Relaxed structures from a DFT study of SiHCl3 adsorbed on amorphous SiO2 with 4.1 Si-CH3 per nm²

They can include metastable forms and reference structures, such as a clean host or a free molecule. Learned potentials proposed many of the starting structures, and made any amorphous part.

A slab (C6Cl3H25O54Si30), relaxed in r2SCAN+rVV10 with the first 34 atoms held:
118
Lattice="12.0481 0 0 -0.1842 12.0409 0 0 0 32" pbc="T T F"
H 6.495 8.504 5
H 1.397 2.37 5.221
H 5.891 4.253 5.189
H 11.44 11.547 5.236
O 0.269 11.591 5.618
O 0.771 2.226 5.933
O 8.161 3.645 6.092
H 10.633 4.226 6.212
Si 6.606 3.958 6.436
Si 6.571 8.685 6.449
Si 0.771 0.764 6.654
O 7.192 10.182 6.744
H 2.94 4.14 6.884
Si 9.444 3.98 7.027
O 5.941 2.668 7.147
O 7.549 7.546 7.092
O 5.076 8.57 7.086
O 2.237 0.405 7.21
O 6.488 5.182 7.481
O 9.145 0.083 7.704
O 11.695 0.874 7.784
O 9.067 5.368 7.81
O 3.884 10.753 7.875
O 9.703 2.679 7.951
Si 7.654 6.183 7.968
Si 7.948 10.878 8
Si 3.326 0.06 8.346
Si 10.2 1.178 8.301
Si 4.285 9.267 8.312
O 8.806 9.659 8.647
O 2.967 8.441 8.835
O 6.863 11.426 9.101
O 5.329 9.28 9.562
O 2.308 11.819 9.685
Si 2.997 4.306 8.337
O 2.971 5.898 8.496
O 4.467 1.167 8.66
Si 5.357 2.52 8.668
O 4.369 3.749 8.985
O 1.783 3.62 9.169
O 7.323 6.458 9.524
Si 2.841 7.037 9.605
O 6.509 2.623 9.825
O 10.334 1.078 9.9
Si 9.224 9.479 10.202
O 1.414 6.838 10.357
O 10.707 10.036 10.431
O 11.704 3.269 10.569
O 4.141 7.033 10.589
Si 1.272 3.343 10.683
O 9.039 7.969 10.715
Si 7.108 11.45 10.71
O 9.023 3.139 10.807
Si 10.442 2.327 10.929
Si 4.977 8.403 10.918
Si 7.582 2.402 11.025
Si 7.696 7.087 10.962
Si 2.026 0.325 11.129
O 7.928 0.835 11.061
O 8.21 10.354 11.093
O 1.966 1.961 11.223
O 0.337 11.865 11.342
O 6.42 7.964 11.514
O 1.623 4.606 11.677
Si 11.47 10.607 11.733
O 5.889 11.212 11.742
Si 1.153 6.171 11.821
O 3.962 9.257 11.845
O 8.041 5.979 12.063
O 0.372 9.369 12.158
O 2.795 11.675 12.248
O 10.743 1.769 12.402
O 7.1 2.717 12.547
O 11.706 6.219 12.465
O 1.942 7.202 12.824
Si 3.385 10.317 12.932
O 10.431 11.183 12.856
H 10.417 4.343 13.185
Cl 4.236 3.513 13.252
H 8.937 3.469 13.279
Si 1.165 8.569 13.322
Si 6.008 11.18 13.404
Si 10.342 0.642 13.498
Si 8.552 5.851 13.617
H 7.108 9.055 13.721
H 8.323 10.321 13.698
C 9.488 4.264 13.751
O 6.236 0.662 13.922
O 8.785 0.949 13.853
Si 7.379 1.794 13.901
O 2.269 9.597 13.869
O 4.575 10.657 13.942
Si 11.279 6.709 14.005
O 9.685 7.005 13.964
C 7.323 10.074 14.044
H 1.562 3.214 14.274
O 0.025 8.102 14.364
H 6.308 5.367 14.484
H 6.679 7.084 14.592
C 7.095 6.083 14.725
H 0.383 0.64 14.775
Si 2.944 3.092 14.751
H 9.731 3.981 14.772
C 11.377 0.808 15.006
H 11.841 4.487 15.023
H 7.307 10.096 15.136
C 11.853 5.533 15.314
Cl 3.246 1.215 15.453
H 11.278 1.8 15.451
C 7.179 2.711 15.483
H 6.18 3.146 15.536
H 0.826 5.803 15.587
H 7.902 3.495 15.682
H 11.086 0.07 15.757
H 7.355 5.97 15.779
H 11.241 5.645 16.213
H 7.25 1.967 16.281
Cl 3.277 4.416 16.266

A slab (C6Cl3H25O54Si30), relaxed in r2SCAN+rVV10 with the first 34 atoms held:
118
Lattice="12.0481 0 0 -0.1842 12.0409 0 0 0 32" pbc="T T F"
H 6.495 8.504 5
H 1.397 2.37 5.221
H 5.891 4.253 5.189
H 11.44 11.547 5.236
O 0.269 11.591 5.618
O 0.771 2.226 5.933
O 8.161 3.645 6.092
H 10.633 4.226 6.212
Si 6.606 3.958 6.436
Si 6.571 8.685 6.449
Si 0.771 0.764 6.654
O 7.192 10.182 6.744
H 2.94 4.14 6.884
Si 9.444 3.98 7.027
O 5.941 2.668 7.147
O 7.549 7.546 7.092
O 5.076 8.57 7.086
O 2.237 0.405 7.21
O 6.488 5.182 7.481
O 9.145 0.083 7.704
O 11.695 0.874 7.784
O 9.067 5.368 7.81
O 3.884 10.753 7.875
O 9.703 2.679 7.951
Si 7.654 6.183 7.968
Si 7.948 10.878 8
Si 3.326 0.06 8.346
Si 10.2 1.178 8.301
Si 4.285 9.267 8.312
O 8.806 9.659 8.647
O 2.967 8.441 8.835
O 6.863 11.426 9.101
O 5.329 9.28 9.562
O 2.308 11.819 9.685
Si 2.996 4.307 8.338
O 2.975 5.9 8.489
O 4.468 1.167 8.66
Si 5.358 2.52 8.667
O 4.369 3.749 8.983
O 1.784 3.628 9.181
O 7.325 6.462 9.523
Si 2.846 7.034 9.603
O 6.516 2.626 9.816
O 10.333 1.084 9.902
Si 9.231 9.483 10.2
O 1.425 6.821 10.364
O 10.715 10.041 10.421
O 11.715 3.265 10.59
O 4.15 7.029 10.583
Si 1.285 3.342 10.698
O 9.045 7.973 10.716
Si 7.11 11.449 10.71
O 9.023 3.134 10.83
Si 10.447 2.326 10.941
Si 4.983 8.399 10.916
Si 7.573 2.406 11.03
Si 7.703 7.089 10.959
Si 2.035 0.326 11.131
O 7.916 0.837 11.069
O 8.221 10.361 11.09
O 1.99 1.962 11.23
O 0.341 11.877 11.346
O 6.427 7.965 11.513
O 1.649 4.598 11.699
Si 11.474 10.614 11.724
O 5.893 11.192 11.74
Si 1.17 6.162 11.833
O 3.966 9.243 11.849
O 8.05 5.975 12.053
O 0.382 9.38 12.145
O 2.805 11.663 12.239
O 10.754 1.764 12.414
O 7.059 2.722 12.543
O 11.72 6.207 12.473
O 1.947 7.212 12.825
O 10.425 11.181 12.843
Si 3.391 10.309 12.931
H 10.421 4.331 13.21
H 8.93 3.471 13.286
Si 1.166 8.578 13.314
Si 6.017 11.162 13.399
Si 10.332 0.634 13.499
Si 8.555 5.853 13.608
H 7.122 9.041 13.721
H 8.333 10.311 13.7
O 8.777 0.966 13.844
C 9.483 4.263 13.761
O 6.242 0.644 13.915
Si 7.362 1.797 13.892
O 9.684 7.012 13.947
O 2.27 9.601 13.87
O 4.581 10.646 13.942
Si 11.278 6.722 14
C 7.333 10.061 14.044
H 1.236 2.963 14.312
O 0.016 8.121 14.349
H 6.322 5.352 14.465
H 6.66 7.078 14.556
C 7.091 6.086 14.706
H 0.342 0.546 14.827
H 9.706 3.984 14.789
Cl 3.513 4.621 14.836
C 11.337 0.749 15.032
Cl 3.434 1.313 15.147
H 11.769 4.519 15.096
H 7.313 10.084 15.136
Si 2.347 3.009 15.269
C 11.848 5.576 15.332
H 11.255 1.732 15.5
C 7.129 2.727 15.46
H 6.119 3.144 15.479
H 0.845 5.807 15.547
H 7.833 3.526 15.659
H 10.999 0.004 15.756
H 7.342 5.988 15.764
H 7.192 1.999 16.273
H 11.286 5.76 16.252
Cl 1.629 3.185 17.166

A slab (C6Cl3H25O54Si30), relaxed in r2SCAN+rVV10 with the first 34 atoms held:
118
Lattice="12.0481 0 0 -0.1842 12.0409 0 0 0 32" pbc="T T F"
H 6.495 8.504 5
H 1.397 2.37 5.221
H 5.891 4.253 5.189
H 11.44 11.547 5.236
O 0.269 11.591 5.618
O 0.771 2.226 5.933
O 8.161 3.645 6.092
H 10.633 4.226 6.212
Si 6.606 3.958 6.436
Si 6.571 8.685 6.449
Si 0.771 0.764 6.654
O 7.192 10.182 6.744
H 2.94 4.14 6.884
Si 9.444 3.98 7.027
O 5.941 2.668 7.147
O 7.549 7.546 7.092
O 5.076 8.57 7.086
O 2.237 0.405 7.21
O 6.488 5.182 7.481
O 9.145 0.083 7.704
O 11.695 0.874 7.784
O 9.067 5.368 7.81
O 3.884 10.753 7.875
O 9.703 2.679 7.951
Si 7.654 6.183 7.968
Si 7.948 10.878 8
Si 3.326 0.06 8.346
Si 10.2 1.178 8.301
Si 4.285 9.267 8.312
O 8.806 9.659 8.647
O 2.967 8.441 8.835
O 6.863 11.426 9.101
O 5.329 9.28 9.562
O 2.308 11.819 9.685
Si 2.996 4.306 8.334
O 2.99 5.901 8.477
O 4.468 1.165 8.659
Si 5.354 2.519 8.665
O 4.364 3.744 8.986
O 1.776 3.633 9.169
O 7.331 6.456 9.527
Si 2.85 7.03 9.594
O 6.513 2.624 9.809
O 10.335 1.088 9.901
Si 9.224 9.487 10.204
O 1.423 6.814 10.338
O 10.702 10.051 10.442
O 11.709 3.273 10.585
O 4.149 7.027 10.581
Si 1.28 3.34 10.686
O 9.045 7.976 10.716
Si 7.106 11.457 10.71
O 9.015 3.145 10.817
Si 10.438 2.336 10.931
Si 4.982 8.397 10.915
Si 7.571 2.408 11.02
Si 7.706 7.089 10.964
Si 2.028 0.32 11.132
O 7.928 0.841 11.06
O 8.202 10.355 11.094
O 1.979 1.956 11.209
O 0.339 11.863 11.36
O 6.425 7.96 11.514
O 1.659 4.594 11.683
O 5.885 11.23 11.745
Si 1.172 6.156 11.807
O 3.968 9.249 11.843
Si 11.458 10.615 11.752
O 8.067 5.993 12.072
O 0.339 9.367 12.194
O 2.796 11.665 12.249
O 10.728 1.774 12.405
O 11.722 6.205 12.44
O 7.044 2.721 12.529
O 1.954 7.203 12.797
Si 3.385 10.306 12.93
O 10.411 11.198 12.866
H 10.394 4.317 13.155
H 8.918 3.445 13.287
Si 1.165 8.552 13.324
Si 5.997 11.194 13.405
Si 10.311 0.657 13.503
Si 8.573 5.842 13.625
C 9.479 4.24 13.744
H 7.112 9.082 13.71
H 8.322 10.354 13.701
O 8.747 0.968 13.843
O 6.196 0.676 13.939
Si 7.339 1.811 13.886
O 2.273 9.58 13.866
O 4.574 10.647 13.941
Si 11.33 6.647 14.002
O 9.736 6.952 14.005
C 7.323 10.099 14.043
Cl 2.945 2.681 14.395
H 6.284 5.468 14.429
O 0.062 8.043 14.386
H 6.773 7.148 14.631
C 7.113 6.114 14.723
H 0.341 0.689 14.768
H 9.751 3.961 14.76
H -0.054 4.385 14.846
C 11.336 0.84 15.013
H 7.304 10.112 15.136
C -0.077 5.407 15.221
C 7.122 2.77 15.441
H 6.155 3.275 15.417
H 11.229 1.834 15.452
H 0.946 5.689 15.48
H 7.886 3.507 15.66
H 11.066 0.102 15.771
H 7.341 5.933 15.775
H 11.391 5.419 16.147
Si 3.062 1.963 16.29
H 7.095 2.047 16.26
Cl 2.6 11.999 16.3
H 4.373 2.283 16.861
Cl 1.625 2.854 17.427
